Relaxed crystal structures

La3Tl (Pm-3m), no spin, relaxed in r2SCAN:
{"group": "Pm-3m", "cell": {"a": 5.068}, "sites": [["Tl", "1a", 0, 0, 0], ["La", "3c", 0, 0.5, 0.5]]}

La3Zn (Pm-3m), relaxed in r2SCAN:
{"group": "Pm-3m", "cell": {"a": 4.951}, "sites": [["Zn", "1a", 0, 0, 0], ["La", "3c", 0, 0.5, 0.5]]}

La3Cd (Pm-3m), no spin, relaxed in r2SCAN:
{"group": "Pm-3m", "cell": {"a": 5.068}, "sites": [["Cd", "1a", 0, 0, 0], ["La", "3c", 0, 0.5, 0.5]]}

La3Sb (Pm-3m), relaxed in r2SCAN:
{"group": "Pm-3m", "cell": {"a": 5.005}, "sites": [["Sb", "1a", 0, 0, 0], ["La", "3c", 0, 0.5, 0.5]]}
